Relaxed surfaces of Pb3O5 (Cmce)

Miller indices refer to the conventional cell with roughly a = 8.0 Å, b = 23.0 Å, c = 11.1 Å. A slab's termination, or an adsorbate's site, needn't be the most stable one. Unless it was free, the lattice is the bulk crystal's, which may come from another functional.

A (010) slab with H added as an adsorbate (1 H, 40 O and 24 Pb atoms, net moment 0.3 μB), relaxed in r2SCAN with the first 34 atoms held:
65
Lattice="7.9189 0 0 0 10.9002 0 0 0 26.2927" pbc="T T F"
O 3.959 7.791 5.303
O 0 8.559 5.303
Pb 1.98 8.175 6.068
Pb 5.939 8.175 6.068
O 1.675 6.498 7.247
O 6.244 6.498 7.247
O 2.284 9.852 7.247
O 5.635 9.852 7.247
Pb 3.959 0.099 8.049
Pb 0 5.351 8.049
Pb 0 0.336 8.246
Pb 3.959 5.115 8.246
O 2.288 1.333 8.479
O 5.631 1.333 8.479
O 1.671 4.117 8.479
O 6.248 4.117 8.479
O 0 6.264 9.899
O 3.959 10.086 9.899
Pb 1.98 2.725 10.092
Pb 5.939 2.725 10.092
Pb 1.98 8.175 10.074
Pb 5.939 8.175 10.074
O 0 1.786 10.192
O 3.959 3.664 10.192
O 3.959 6.599 10.186
O 0 9.751 10.186
O 2.254 1.343 11.704
O 5.665 1.343 11.704
O 1.705 4.107 11.704
O 6.214 4.107 11.704
Pb 0 0 11.896
Pb 3.959 0 11.896
Pb 0 5.45 11.896
Pb 3.959 5.45 11.896
O 1.711 6.786 12.1
O 6.241 6.83 12.107
O 5.664 9.551 12.135
O 2.29 9.526 12.166
O 7.879 1.082 13.645
Pb 1.971 2.76 13.697
Pb 5.958 2.758 13.663
O 3.973 4.392 13.651
O 3.96 7.232 13.72
Pb 1.954 8.125 13.744
O 0.03 9.155 13.726
O 0.036 4.486 13.84
Pb 5.952 8.19 13.768
O 3.93 0.988 13.853
O 6.303 6.747 15.278
O 5.655 9.684 15.34
O 2.611 9.461 15.447
O 1.611 6.896 15.455
Pb 4.111 5.752 15.593
Pb 7.75 10.681 15.621
Pb 0.066 5.46 15.699
Pb 4.129 0.188 15.755
H 2.5 8.835 16.178
O 1.731 4.261 16.383
O 5.874 1.229 16.478
O 6.319 4.424 16.546
O 2.462 1.066 16.642
Pb 2.123 2.788 17.836
Pb 6.112 2.815 17.882
O 0.159 2.478 18.627
O 4.112 3.066 18.577

A (010) slab with H added as an adsorbate (1 H, 40 O and 24 Pb atoms, net moment 1 μB), relaxed in r2SCAN with the first 34 atoms held:
65
Lattice="7.9189 0 0 0 10.9002 0 0 0 26.2927" pbc="T T F"
O 3.959 7.791 5.303
O 0 8.559 5.303
Pb 1.98 8.175 6.068
Pb 5.939 8.175 6.068
O 1.675 6.498 7.247
O 6.244 6.498 7.247
O 2.284 9.852 7.247
O 5.635 9.852 7.247
Pb 3.959 0.099 8.049
Pb 0 5.351 8.049
Pb 0 0.336 8.246
Pb 3.959 5.115 8.246
O 2.288 1.333 8.479
O 5.631 1.333 8.479
O 1.671 4.117 8.479
O 6.248 4.117 8.479
O 0 6.264 9.899
O 3.959 10.086 9.899
Pb 1.98 2.725 10.092
Pb 5.939 2.725 10.092
Pb 1.98 8.175 10.074
Pb 5.939 8.175 10.074
O 0 1.786 10.192
O 3.959 3.664 10.192
O 3.959 6.599 10.186
O 0 9.751 10.186
O 2.254 1.343 11.704
O 5.665 1.343 11.704
O 1.705 4.107 11.704
O 6.214 4.107 11.704
Pb 0 0 11.896
Pb 3.959 0 11.896
Pb 0 5.45 11.896
Pb 3.959 5.45 11.896
O 1.679 6.834 12.095
O 6.225 6.814 12.11
O 2.268 9.532 12.115
O 5.643 9.521 12.089
O 0.021 1.068 13.645
O 3.974 4.385 13.645
Pb 2.005 2.677 13.716
Pb 5.963 2.778 13.689
O 3.954 7.218 13.707
O 7.905 9.141 13.709
O 3.922 1.01 13.825
O 7.883 4.44 13.83
Pb 1.967 8.179 13.778
Pb 5.929 8.173 13.763
O 1.619 6.697 15.264
O 5.587 9.658 15.256
O 6.255 6.757 15.354
O 2.289 9.61 15.353
Pb 3.941 5.779 15.57
Pb 7.86 10.584 15.557
Pb 3.919 0.014 15.669
Pb 7.871 5.436 15.675
O 6.146 4.227 16.322
O 2.403 1.376 16.375
O 5.561 0.978 16.7
O 1.493 4.389 16.682
Pb 5.589 2.789 17.682
Pb 1.935 2.751 17.936
O 3.907 3.312 18.724
O 7.405 2.613 18.838
H 7.266 2.038 19.602

A (010) slab with H added as an adsorbate (1 H, 40 O and 24 Pb atoms, net moment 0.3 μB), relaxed in r2SCAN with the first 34 atoms held:
65
Lattice="7.9189 0 0 0 10.9002 0 0 0 26.2927" pbc="T T F"
O 3.959 7.791 5.303
O 0 8.559 5.303
Pb 1.98 8.175 6.068
Pb 5.939 8.175 6.068
O 1.675 6.498 7.247
O 6.244 6.498 7.247
O 2.284 9.852 7.247
O 5.635 9.852 7.247
Pb 3.959 0.099 8.049
Pb 0 5.351 8.049
Pb 0 0.336 8.246
Pb 3.959 5.115 8.246
O 2.288 1.333 8.479
O 5.631 1.333 8.479
O 1.671 4.117 8.479
O 6.248 4.117 8.479
O 0 6.264 9.899
O 3.959 10.086 9.899
Pb 1.98 2.725 10.092
Pb 5.939 2.725 10.092
Pb 1.98 8.175 10.074
Pb 5.939 8.175 10.074
O 0 1.786 10.192
O 3.959 3.664 10.192
O 3.959 6.599 10.186
O 0 9.751 10.186
O 2.254 1.343 11.704
O 5.665 1.343 11.704
O 1.705 4.107 11.704
O 6.214 4.107 11.704
Pb 0 0 11.896
Pb 3.959 0 11.896
Pb 0 5.45 11.896
Pb 3.959 5.45 11.896
O 1.671 6.831 12.126
O 6.213 6.811 12.125
O 2.278 9.529 12.135
O 5.664 9.543 12.087
O 0.015 1.065 13.644
O 4.005 4.387 13.646
Pb 2.003 2.667 13.68
Pb 5.941 2.722 13.688
O 3.942 7.221 13.734
Pb 5.912 8.202 13.749
O 7.91 9.122 13.735
O 3.934 1.031 13.81
Pb 1.967 8.173 13.81
O 7.904 4.44 13.864
O 1.598 6.676 15.33
O 6.198 6.779 15.33
O 5.587 9.67 15.258
O 2.326 9.622 15.363
Pb 4.086 5.766 15.573
Pb 7.833 10.597 15.582
Pb 3.937 0.056 15.666
Pb 7.841 5.485 15.666
O 2.343 1.37 16.351
O 5.621 1.133 16.473
O 6.239 4.349 16.537
O 1.236 4.57 17.303
Pb 5.955 2.69 17.833
Pb 2.034 2.553 18.045
H 0.575 4.576 18.013
O 7.895 2.388 18.689
O 4.021 2.953 18.702

A (010) slab (40 O and 24 Pb atoms), relaxed in r2SCAN with the first 34 atoms held:
64
Lattice="7.9189 0 0 0 10.9002 0 0 0 26.2927" pbc="T T F"
O 3.959 7.791 5.303
O 0 8.559 5.303
Pb 1.98 8.175 6.068
Pb 5.939 8.175 6.068
O 1.675 6.498 7.247
O 6.244 6.498 7.247
O 2.284 9.852 7.247
O 5.635 9.852 7.247
Pb 3.959 0.099 8.049
Pb 0 5.351 8.049
Pb 0 0.336 8.246
Pb 3.959 5.115 8.246
O 2.288 1.333 8.479
O 5.631 1.333 8.479
O 1.671 4.117 8.479
O 6.248 4.117 8.479
O 0 6.264 9.899
O 3.959 10.086 9.899
Pb 1.98 2.725 10.092
Pb 5.939 2.725 10.092
Pb 1.98 8.175 10.074
Pb 5.939 8.175 10.074
O 0 1.786 10.192
O 3.959 3.664 10.192
O 3.959 6.599 10.186
O 0 9.751 10.186
O 2.254 1.343 11.704
O 5.665 1.343 11.704
O 1.705 4.107 11.704
O 6.214 4.107 11.704
Pb 0 0 11.896
Pb 3.959 0 11.896
Pb 0 5.45 11.896
Pb 3.959 5.45 11.896
O 1.683 6.824 12.092
O 6.232 6.819 12.094
O 2.273 9.531 12.096
O 5.642 9.526 12.094
O 0.004 1.071 13.641
O 3.956 4.377 13.64
Pb 1.984 2.716 13.68
Pb 5.944 2.735 13.684
O 3.957 7.207 13.683
O 0 9.141 13.684
O 3.951 1.016 13.832
O 7.914 4.436 13.832
Pb 1.979 8.177 13.758
Pb 5.938 8.173 13.76
O 1.636 6.732 15.292
O 6.277 6.739 15.305
O 2.327 9.604 15.312
O 5.604 9.625 15.29
Pb 3.946 5.775 15.574
Pb 7.909 10.573 15.574
Pb 3.958 0.003 15.667
Pb 7.914 5.447 15.669
O 2.279 1.1 16.509
O 5.631 1.081 16.529
O 6.239 4.348 16.508
O 1.675 4.387 16.545
Pb 1.974 2.73 17.742
Pb 5.933 2.723 17.75
O 7.916 2.362 18.522
O 3.953 3.087 18.529

A (010) slab (40 O and 24 Pb atoms), relaxed in HSE06+D4 with the first 34 atoms held:
64
Lattice="7.9189 0 0 0 10.9002 0 0 0 26.2927" pbc="T T F"
O 3.959 7.791 5.303
O 0 8.559 5.303
Pb 1.98 8.175 6.068
Pb 5.939 8.175 6.068
O 1.675 6.498 7.247
O 6.244 6.498 7.247
O 2.284 9.852 7.247
O 5.635 9.852 7.247
Pb 3.959 0.099 8.049
Pb 0 5.351 8.049
Pb 0 0.336 8.246
Pb 3.959 5.115 8.246
O 2.288 1.333 8.479
O 5.631 1.333 8.479
O 1.671 4.117 8.479
O 6.248 4.117 8.479
O 0 6.264 9.899
O 3.959 10.086 9.899
Pb 1.98 2.725 10.092
Pb 5.939 2.725 10.092
Pb 1.98 8.175 10.074
Pb 5.939 8.175 10.074
O 0 1.786 10.192
O 3.959 3.664 10.192
O 3.959 6.599 10.186
O 0 9.751 10.186
O 2.254 1.343 11.704
O 5.665 1.343 11.704
O 1.705 4.107 11.704
O 6.214 4.107 11.704
Pb 0 0 11.896
Pb 3.959 0 11.896
Pb 0 5.45 11.896
Pb 3.959 5.45 11.896
O 1.657 6.826 12.086
O 6.262 6.826 12.086
O 2.302 9.524 12.086
O 5.616 9.524 12.086
O 0 1.065 13.606
Pb 1.98 2.725 13.638
Pb 5.939 2.725 13.638
O 3.959 4.385 13.606
O 3.959 7.206 13.637
O 0 9.145 13.637
Pb 1.98 8.175 13.716
Pb 5.939 8.175 13.716
O 3.959 1.009 13.798
O 0 4.442 13.798
O 1.61 6.754 15.241
O 6.309 6.754 15.241
O 2.35 9.596 15.241
O 5.569 9.596 15.241
Pb 3.959 5.804 15.535
Pb 0 10.546 15.535
Pb 0 5.46 15.601
Pb 3.959 10.89 15.601
O 2.305 1.076 16.459
O 5.614 1.076 16.459
O 1.655 4.374 16.459
O 6.264 4.374 16.459
Pb 1.98 2.725 17.618
Pb 5.939 2.725 17.618
O 0 2.37 18.358
O 3.959 3.08 18.358

A (010) slab with H added as an adsorbate (1 H, 40 O and 24 Pb atoms, net moment 1 μB), relaxed in HSE06+D4 with the first 34 atoms held:
65
Lattice="7.9189 0 0 0 10.9002 0 0 0 26.2927" pbc="T T F"
O 3.959 7.791 5.303
O 0 8.559 5.303
Pb 1.98 8.175 6.068
Pb 5.939 8.175 6.068
O 1.675 6.498 7.247
O 6.244 6.498 7.247
O 2.284 9.852 7.247
O 5.635 9.852 7.247
Pb 3.959 0.099 8.049
Pb 0 5.351 8.049
Pb 0 0.336 8.246
Pb 3.959 5.115 8.246
O 2.288 1.333 8.479
O 5.631 1.333 8.479
O 1.671 4.117 8.479
O 6.248 4.117 8.479
O 0 6.264 9.899
O 3.959 10.086 9.899
Pb 1.98 2.725 10.092
Pb 5.939 2.725 10.092
Pb 1.98 8.175 10.074
Pb 5.939 8.175 10.074
O 0 1.786 10.192
O 3.959 3.664 10.192
O 3.959 6.599 10.186
O 0 9.751 10.186
O 2.254 1.343 11.704
O 5.665 1.343 11.704
O 1.705 4.107 11.704
O 6.214 4.107 11.704
Pb 0 0 11.896
Pb 3.959 0 11.896
Pb 0 5.45 11.896
Pb 3.959 5.45 11.896
O 1.666 6.815 12.137
O 6.223 6.763 12.171
O 2.271 9.568 12.176
O 5.615 9.562 12.242
O 0.039 1.059 13.617
Pb 1.962 2.754 13.609
Pb 5.945 2.759 13.638
O 3.94 4.404 13.62
O 3.958 7.258 13.744
O 7.892 9.133 13.727
O 3.985 0.996 13.834
O 7.887 4.49 13.823
Pb 5.962 8.132 13.753
Pb 1.965 8.187 13.754
O 1.588 6.767 15.257
O 2.272 9.686 15.315
O 5.296 9.457 15.44
O 6.35 6.934 15.46
Pb 7.836 5.48 15.643
Pb 3.783 5.766 15.606
Pb 0.176 10.65 15.572
Pb 3.783 0.175 15.698
H 5.4 8.846 16.179
O 2.058 1.235 16.425
O 6.179 4.278 16.351
O 5.41 1.038 16.637
O 1.518 4.462 16.568
Pb 5.77 2.782 17.718
Pb 1.776 2.807 17.775
O 3.778 3.096 18.41
O 7.732 2.472 18.489

A (010) slab with H added as an adsorbate (1 H, 40 O and 24 Pb atoms), relaxed in HSE06+D4 with the first 34 atoms held:
65
Lattice="7.9189 0 0 0 10.9002 0 0 0 26.2927" pbc="T T F"
O 3.959 7.791 5.303
O 0 8.559 5.303
Pb 1.98 8.175 6.068
Pb 5.939 8.175 6.068
O 1.675 6.498 7.247
O 6.244 6.498 7.247
O 2.284 9.852 7.247
O 5.635 9.852 7.247
Pb 3.959 0.099 8.049
Pb 0 5.351 8.049
Pb 0 0.336 8.246
Pb 3.959 5.115 8.246
O 2.288 1.333 8.479
O 5.631 1.333 8.479
O 1.671 4.117 8.479
O 6.248 4.117 8.479
O 0 6.264 9.899
O 3.959 10.086 9.899
Pb 1.98 2.725 10.092
Pb 5.939 2.725 10.092
Pb 1.98 8.175 10.074
Pb 5.939 8.175 10.074
O 0 1.786 10.192
O 3.959 3.664 10.192
O 3.959 6.599 10.186
O 0 9.751 10.186
O 2.254 1.343 11.704
O 5.665 1.343 11.704
O 1.705 4.107 11.704
O 6.214 4.107 11.704
Pb 0 0 11.896
Pb 3.959 0 11.896
Pb 0 5.45 11.896
Pb 3.959 5.45 11.896
O 1.647 6.84 12.066
O 6.243 6.801 12.069
O 2.296 9.533 12.093
O 5.597 9.514 12.133
O 0.042 1.08 13.605
Pb 1.952 2.76 13.637
O 3.933 4.392 13.612
O 3.961 7.227 13.638
O 7.897 9.165 13.617
Pb 5.94 2.758 13.683
Pb 5.968 8.132 13.69
Pb 1.969 8.19 13.703
O 3.983 0.982 13.804
O 7.888 4.494 13.792
O 1.593 6.76 15.191
O 2.283 9.687 15.242
O 6.387 6.956 15.384
O 5.279 9.45 15.358
Pb 7.837 5.462 15.632
Pb 3.749 5.759 15.59
Pb 0.214 10.67 15.572
Pb 3.788 0.186 15.689
H 5.439 8.851 16.098
O 6.201 4.267 16.295
O 2.044 1.22 16.385
O 5.417 1.101 16.533
O 1.551 4.415 16.46
Pb 5.783 2.802 17.746
Pb 1.789 2.808 17.795
O 3.79 3.056 18.401
O 7.742 2.528 18.481

A (010) slab with H added as an adsorbate (1 H, 40 O and 24 Pb atoms), relaxed in RPBE with the first 48 atoms held:
65
Lattice="8.1205 0 0 0 11.1677 0 0 0 26.5937" pbc="T T F"
O 4.06 7.973 5.239
O 0 8.779 5.239
Pb 2.03 8.376 6.053
Pb 6.09 8.376 6.053
O 1.728 6.667 7.275
O 6.392 6.667 7.275
O 2.332 10.085 7.275
O 5.789 10.085 7.275
Pb 4.06 0.083 8.106
Pb 0 5.501 8.106
Pb 0 0.344 8.314
Pb 4.06 5.24 8.314
O 2.344 1.372 8.497
O 5.776 1.372 8.497
O 1.716 4.212 8.497
O 6.404 4.212 8.497
O 0 6.424 10.002
O 4.06 10.327 10.002
Pb 2.03 2.792 10.157
Pb 6.09 2.792 10.157
Pb 2.03 8.376 10.249
Pb 6.09 8.376 10.249
O 0 1.811 10.265
O 4.06 3.773 10.265
O 4.06 6.784 10.32
O 0 9.967 10.32
O 2.328 1.386 11.814
O 5.792 1.386 11.814
O 1.732 4.198 11.814
O 6.388 4.198 11.814
Pb 0 0 12.047
Pb 4.06 0 12.047
Pb 0 5.584 12.047
Pb 4.06 5.584 12.047
O 1.732 6.97 12.28
O 6.388 6.97 12.28
O 2.328 9.782 12.28
O 5.792 9.782 12.28
O 0 1.201 13.774
Pb 2.03 2.792 13.845
Pb 6.09 2.792 13.845
O 4.06 4.383 13.774
O 4.06 7.395 13.829
O 0 9.357 13.829
Pb 2.03 8.376 13.937
Pb 6.09 8.376 13.937
O 4.06 0.84 14.091
O 0 4.744 14.091
O 6.422 6.97 15.557
O 5.812 9.888 15.619
O 1.655 7.149 15.719
O 2.649 9.701 15.719
Pb 4.281 5.868 15.798
Pb 7.887 10.956 15.836
Pb 0.083 5.664 15.993
Pb 4.252 0.164 16.074
H 2.538 9.022 16.415
O 6.056 1.289 16.708
O 1.798 4.436 16.687
O 6.478 4.592 16.841
O 2.562 1.154 16.886
Pb 2.208 2.901 18.163
Pb 6.296 2.913 18.198
O 4.255 3.119 18.931
O 0.187 2.594 18.962

A (010) slab with H added as an adsorbate (1 H, 40 O and 24 Pb atoms), relaxed in RPBE with the first 48 atoms held:
65
Lattice="8.1205 0 0 0 11.1677 0 0 0 26.5937" pbc="T T F"
O 4.06 7.973 5.239
O 0 8.779 5.239
Pb 2.03 8.376 6.053
Pb 6.09 8.376 6.053
O 1.728 6.667 7.275
O 6.392 6.667 7.275
O 2.332 10.085 7.275
O 5.789 10.085 7.275
Pb 4.06 0.083 8.106
Pb 0 5.501 8.106
Pb 0 0.344 8.314
Pb 4.06 5.24 8.314
O 2.344 1.372 8.497
O 5.776 1.372 8.497
O 1.716 4.212 8.497
O 6.404 4.212 8.497
O 0 6.424 10.002
O 4.06 10.327 10.002
Pb 2.03 2.792 10.157
Pb 6.09 2.792 10.157
Pb 2.03 8.376 10.249
Pb 6.09 8.376 10.249
O 0 1.811 10.265
O 4.06 3.773 10.265
O 4.06 6.784 10.32
O 0 9.967 10.32
O 2.328 1.386 11.814
O 5.792 1.386 11.814
O 1.732 4.198 11.814
O 6.388 4.198 11.814
Pb 0 0 12.047
Pb 4.06 0 12.047
Pb 0 5.584 12.047
Pb 4.06 5.584 12.047
O 1.732 6.97 12.28
O 6.388 6.97 12.28
O 2.328 9.782 12.28
O 5.792 9.782 12.28
O 0 1.201 13.774
Pb 2.03 2.792 13.845
Pb 6.09 2.792 13.845
O 4.06 4.383 13.774
O 4.06 7.395 13.829
O 0 9.357 13.829
Pb 2.03 8.376 13.937
Pb 6.09 8.376 13.937
O 4.06 0.84 14.091
O 0 4.744 14.091
O 1.716 6.954 15.598
O 6.406 6.954 15.595
O 2.348 9.803 15.598
O 5.775 9.804 15.6
Pb 4.06 5.927 15.756
Pb 0.002 10.811 15.758
Pb 0.001 5.662 15.99
Pb 4.062 11.1 15.992
O 5.745 1.136 16.835
O 2.376 1.116 16.85
O 1.684 4.467 16.852
O 6.448 4.482 16.874
Pb 1.895 2.759 18.108
Pb 6.233 2.762 18.116
O 0.008 2.44 19.113
O 4.058 3.036 19.064
H 4.055 3.736 19.745

A (010) slab (40 O and 24 Pb atoms), relaxed in RPBE with the first 48 atoms held:
64
Lattice="8.1205 0 0 0 11.1677 0 0 0 26.5937" pbc="T T F"
O 4.06 7.973 5.239
O 0 8.779 5.239
Pb 2.03 8.376 6.053
Pb 6.09 8.376 6.053
O 1.728 6.667 7.275
O 6.392 6.667 7.275
O 2.332 10.085 7.275
O 5.789 10.085 7.275
Pb 4.06 0.083 8.106
Pb 0 5.501 8.106
Pb 0 0.344 8.314
Pb 4.06 5.24 8.314
O 2.344 1.372 8.497
O 5.776 1.372 8.497
O 1.716 4.212 8.497
O 6.404 4.212 8.497
O 0 6.424 10.002
O 4.06 10.327 10.002
Pb 2.03 2.792 10.157
Pb 6.09 2.792 10.157
Pb 2.03 8.376 10.249
Pb 6.09 8.376 10.249
O 0 1.811 10.265
O 4.06 3.773 10.265
O 4.06 6.784 10.32
O 0 9.967 10.32
O 2.328 1.386 11.814
O 5.792 1.386 11.814
O 1.732 4.198 11.814
O 6.388 4.198 11.814
Pb 0 0 12.047
Pb 4.06 0 12.047
Pb 0 5.584 12.047
Pb 4.06 5.584 12.047
O 1.732 6.97 12.28
O 6.388 6.97 12.28
O 2.328 9.782 12.28
O 5.792 9.782 12.28
O 0 1.201 13.774
Pb 2.03 2.792 13.845
Pb 6.09 2.792 13.845
O 4.06 4.383 13.774
O 4.06 7.395 13.829
O 0 9.357 13.829
Pb 2.03 8.376 13.937
Pb 6.09 8.376 13.937
O 4.06 0.84 14.091
O 0 4.744 14.091
O 1.713 6.96 15.598
O 6.41 6.96 15.599
O 2.349 9.791 15.598
O 5.773 9.791 15.598
Pb 4.059 5.929 15.781
Pb 0.001 10.822 15.78
Pb 0.001 5.668 15.987
Pb 4.062 11.084 15.988
O 2.336 1.086 16.815
O 5.791 1.085 16.815
O 1.73 4.497 16.811
O 6.398 4.501 16.822
Pb 2.034 2.792 18.041
Pb 6.097 2.791 18.042
O 0.006 2.391 18.857
O 4.065 3.192 18.851

A (010) slab with H added as an adsorbate (1 H, 40 O and 24 Pb atoms, net moment 0.3 μB), relaxed in r2SCAN with the first 34 atoms held:
65
Lattice="7.9177 0 0 0 10.9015 0 0 0 26.2934" pbc="T T F"
O 3.959 7.792 5.303
O 0 8.56 5.303
Pb 1.979 8.176 6.068
Pb 5.938 8.176 6.068
O 1.675 6.499 7.246
O 6.242 6.499 7.246
O 2.284 9.854 7.246
O 5.634 9.854 7.246
Pb 3.959 0.099 8.049
Pb 0 5.351 8.049
Pb 0 0.336 8.246
Pb 3.959 5.115 8.246
O 2.288 1.334 8.479
O 5.63 1.334 8.479
O 1.671 4.117 8.479
O 6.246 4.117 8.479
O 0 6.264 9.9
O 3.959 10.089 9.9
Pb 1.979 2.725 10.093
Pb 5.938 2.725 10.093
Pb 1.979 8.176 10.075
Pb 5.938 8.176 10.075
O 0 1.787 10.193
O 3.959 3.664 10.193
O 3.959 6.6 10.186
O 0 9.753 10.186
O 2.254 1.344 11.704
O 5.664 1.344 11.704
O 1.705 4.107 11.704
O 6.213 4.107 11.704
Pb 0 0 11.897
Pb 3.959 0 11.897
Pb 0 5.451 11.897
Pb 3.959 5.451 11.897
O 1.711 6.788 12.101
O 6.241 6.831 12.108
O 5.664 9.551 12.136
O 2.29 9.527 12.168
O 7.876 1.083 13.644
Pb 1.971 2.763 13.7
Pb 5.957 2.757 13.666
O 3.968 4.397 13.654
O 3.962 7.235 13.722
Pb 1.956 8.126 13.746
O 0.033 9.156 13.728
O 0.034 4.483 13.84
Pb 5.954 8.192 13.77
O 3.928 0.987 13.855
O 6.309 6.753 15.281
O 5.658 9.689 15.34
O 1.621 6.884 15.449
O 2.605 9.463 15.451
Pb 4.106 5.754 15.593
Pb 7.749 10.689 15.619
Pb 0.068 5.457 15.7
Pb 4.131 0.188 15.758
H 2.502 8.839 16.186
O 1.74 4.259 16.38
O 5.88 1.245 16.461
O 2.469 1.067 16.65
O 6.327 4.434 16.564
Pb 2.136 2.792 17.838
Pb 6.122 2.815 17.885
O 0.172 2.486 18.63
O 4.124 3.064 18.582

A (010) slab with H added as an adsorbate (1 H, 40 O and 24 Pb atoms), relaxed in r2SCAN with the first 34 atoms held:
65
Lattice="7.9177 0 0 0 10.9015 0 0 0 26.2934" pbc="T T F"
O 3.959 7.792 5.303
O 0 8.56 5.303
Pb 1.979 8.176 6.068
Pb 5.938 8.176 6.068
O 1.675 6.499 7.246
O 6.242 6.499 7.246
O 2.284 9.854 7.246
O 5.634 9.854 7.246
Pb 3.959 0.099 8.049
Pb 0 5.351 8.049
Pb 0 0.336 8.246
Pb 3.959 5.115 8.246
O 2.288 1.334 8.479
O 5.63 1.334 8.479
O 1.671 4.117 8.479
O 6.246 4.117 8.479
O 0 6.264 9.9
O 3.959 10.089 9.9
Pb 1.979 2.725 10.093
Pb 5.938 2.725 10.093
Pb 1.979 8.176 10.075
Pb 5.938 8.176 10.075
O 0 1.787 10.193
O 3.959 3.664 10.193
O 3.959 6.6 10.186
O 0 9.753 10.186
O 2.254 1.344 11.704
O 5.664 1.344 11.704
O 1.705 4.107 11.704
O 6.213 4.107 11.704
Pb 0 0 11.897
Pb 3.959 0 11.897
Pb 0 5.451 11.897
Pb 3.959 5.451 11.897
O 1.674 6.829 12.13
O 6.215 6.814 12.126
O 2.279 9.529 12.134
O 5.665 9.546 12.09
O 0.012 1.068 13.643
O 4.002 4.39 13.648
Pb 2.003 2.673 13.677
Pb 5.935 2.715 13.688
O 3.943 7.222 13.739
O 7.911 9.123 13.734
O 3.944 1.031 13.809
Pb 1.969 8.174 13.81
Pb 5.913 8.206 13.752
O 7.914 4.439 13.865
O 1.598 6.683 15.336
O 6.2 6.775 15.325
O 5.585 9.664 15.27
O 2.323 9.629 15.357
Pb 4.089 5.766 15.576
Pb 7.841 10.599 15.579
Pb 3.939 0.058 15.666
Pb 7.846 5.484 15.666
O 2.338 1.364 16.352
O 5.62 1.147 16.462
O 6.253 4.354 16.547
O 1.281 4.573 17.291
Pb 5.963 2.692 17.838
Pb 2.035 2.549 18.042
H 0.684 4.689 18.045
O 7.904 2.356 18.685
O 4.022 2.946 18.702

A (010) slab with H added as an adsorbate (1 H, 40 O and 24 Pb atoms), relaxed in RPBE with the first 48 atoms held:
65
Lattice="8.1183 0 0 0 11.1694 0 0 0 26.5938" pbc="T T F"
O 4.059 7.976 5.237
O 0 8.778 5.237
Pb 2.03 8.377 6.052
Pb 6.089 8.377 6.052
O 1.728 6.668 7.275
O 6.39 6.668 7.275
O 2.331 10.086 7.275
O 5.787 10.086 7.275
Pb 4.059 0.083 8.106
Pb 0 5.502 8.106
Pb 0 0.344 8.314
Pb 4.059 5.24 8.314
O 2.344 1.372 8.497
O 5.775 1.372 8.497
O 1.716 4.213 8.497
O 6.403 4.213 8.497
O 0 6.426 10.003
O 4.059 10.328 10.003
Pb 2.03 2.792 10.156
Pb 6.089 2.792 10.156
Pb 2.03 8.377 10.25
Pb 6.089 8.377 10.25
O 0 1.812 10.266
O 4.059 3.772 10.266
O 4.059 6.784 10.318
O 0 9.97 10.318
O 2.327 1.385 11.813
O 5.791 1.385 11.813
O 1.732 4.2 11.813
O 6.386 4.2 11.813
Pb 0 0 12.047
Pb 4.059 0 12.047
Pb 0 5.585 12.047
Pb 4.059 5.585 12.047
O 1.732 6.97 12.281
O 6.386 6.97 12.281
O 2.327 9.784 12.281
O 5.791 9.784 12.281
O 0 1.199 13.776
Pb 2.03 2.792 13.844
Pb 6.089 2.792 13.844
O 4.059 4.385 13.776
O 4.059 7.397 13.828
O 0 9.357 13.828
Pb 2.03 8.377 13.937
Pb 6.089 8.377 13.937
O 4.059 0.841 14.091
O 0 4.744 14.091
O 6.422 6.971 15.556
O 5.81 9.888 15.619
O 1.654 7.151 15.719
O 2.646 9.704 15.721
Pb 4.277 5.868 15.798
Pb 7.883 10.958 15.835
Pb 0.083 5.665 15.993
Pb 4.252 0.164 16.074
H 2.535 9.025 16.416
O 6.059 1.286 16.708
O 1.802 4.444 16.69
O 6.478 4.59 16.839
O 2.563 1.166 16.875
Pb 2.211 2.905 18.161
Pb 6.298 2.912 18.197
O 4.258 3.119 18.932
O 0.192 2.594 18.961

A (010) slab with H added as an adsorbate (1 H, 40 O and 24 Pb atoms), relaxed in RPBE with the first 48 atoms held:
65
Lattice="8.1183 0 0 0 11.1694 0 0 0 26.5938" pbc="T T F"
O 4.059 7.976 5.237
O 0 8.778 5.237
Pb 2.03 8.377 6.052
Pb 6.089 8.377 6.052
O 1.728 6.668 7.275
O 6.39 6.668 7.275
O 2.331 10.086 7.275
O 5.787 10.086 7.275
Pb 4.059 0.083 8.106
Pb 0 5.502 8.106
Pb 0 0.344 8.314
Pb 4.059 5.24 8.314
O 2.344 1.372 8.497
O 5.775 1.372 8.497
O 1.716 4.213 8.497
O 6.403 4.213 8.497
O 0 6.426 10.003
O 4.059 10.328 10.003
Pb 2.03 2.792 10.156
Pb 6.089 2.792 10.156
Pb 2.03 8.377 10.25
Pb 6.089 8.377 10.25
O 0 1.812 10.266
O 4.059 3.772 10.266
O 4.059 6.784 10.318
O 0 9.97 10.318
O 2.327 1.385 11.813
O 5.791 1.385 11.813
O 1.732 4.2 11.813
O 6.386 4.2 11.813
Pb 0 0 12.047
Pb 4.059 0 12.047
Pb 0 5.585 12.047
Pb 4.059 5.585 12.047
O 1.732 6.97 12.281
O 6.386 6.97 12.281
O 2.327 9.784 12.281
O 5.791 9.784 12.281
O 0 1.199 13.776
Pb 2.03 2.792 13.844
Pb 6.089 2.792 13.844
O 4.059 4.385 13.776
O 4.059 7.397 13.828
O 0 9.357 13.828
Pb 2.03 8.377 13.937
Pb 6.089 8.377 13.937
O 4.059 0.841 14.091
O 0 4.744 14.091
O 1.715 6.955 15.598
O 6.405 6.955 15.595
O 2.347 9.804 15.599
O 5.773 9.805 15.6
Pb 4.059 5.928 15.757
Pb 0.002 10.812 15.758
Pb 0.001 5.663 15.99
Pb 4.061 11.102 15.992
O 2.375 1.118 16.848
O 5.742 1.132 16.838
O 1.684 4.471 16.855
O 6.446 4.48 16.872
Pb 1.895 2.76 18.107
Pb 6.23 2.761 18.116
O 0.008 2.435 19.111
O 4.056 3.038 19.064
H 4.052 3.745 19.738
